Relaxed crystal structures

SiF4 (Pbcn), relaxed in r2SCAN:
{"group": "Pbcn", "cell": {"a": 4.311, "b": 8.255, "c": 7.998}, "sites": [["Si", "4c", 0, 0.1273, 0.25], ["F", "8d", 0.2066, 0.2362, 0.3643], ["F", "8d", 0.2137, 0.0182, 0.1398]]}

SiI4 (Pbcn), relaxed in r2SCAN:
{"group": "Pbcn", "cell": {"a": 6.408, "b": 12.328, "c": 11.939}, "sites": [["Si", "4c", 0, 0.1252, 0.25], ["I", "8d", 0.2092, 0.2393, 0.3744], ["I", "8d", 0.2277, 0.0104, 0.1366]]}

Sb2Te3 (Pbcn), relaxed in r2SCAN:
{"group": "Pbcn", "cell": {"a": 11.235, "b": 7.527, "c": 8.469}, "sites": [["Sb", "8d", 0.0856, 0.2641, 0.0364], ["Te", "4c", 0, 0.9291, 0.25], ["Te", "8d", 0.1504, 0.3928, 0.3892]]}

Cs2SrTe2 (Ibam), relaxed in r2SCAN:
{"group": "Ibam", "cell": {"a": 8.85, "b": 15.277, "c": 8.053}, "sites": [["Cs", "8j", 0.1426, 0.3536, 0], ["Sr", "4a", 0, 0, 0.25], ["Te", "8j", 0.2136, 0.1067, 0]]}

Sb2Se3 (Cmce), relaxed in SCAN:
{"group": "Cmce", "cell": {"a": 4.044, "b": 6.983, "c": 20.034}, "sites": [["Sb", "8f", 0, 0.169, 0.4059], ["Se", "4a", 0, 0, 0], ["Se", "8f", 0, 0.166, 0.6715]]}

As2Se3 (Pbcn), relaxed in r2SCAN:
{"group": "Pbcn", "cell": {"a": 5.291, "b": 11.13, "c": 11.061}, "sites": [["As", "8d", 0.1793, 0.2114, 0.3862], ["Se", "4c", 0, 0.3569, 0.25], ["Se", "8d", 0.3094, 0.3732, 0.5117]]}

SiBr4 (Pbcn), relaxed in r2SCAN:
{"group": "Pbcn", "cell": {"a": 5.904, "b": 11.387, "c": 11.011}, "sites": [["Si", "4c", 0, 0.1257, 0.25], ["Br", "8d", 0.2044, 0.2369, 0.3708], ["Br", "8d", 0.2232, 0.0142, 0.1397]]}

SiCl4 (Pbcn), relaxed in r2SCAN:
{"group": "Pbcn", "cell": {"a": 5.547, "b": 10.734, "c": 10.416}, "sites": [["Si", "4c", 0, 0.1255, 0.25], ["Cl", "8d", 0.2013, 0.2342, 0.3671], ["Cl", "8d", 0.2184, 0.0168, 0.1422]]}
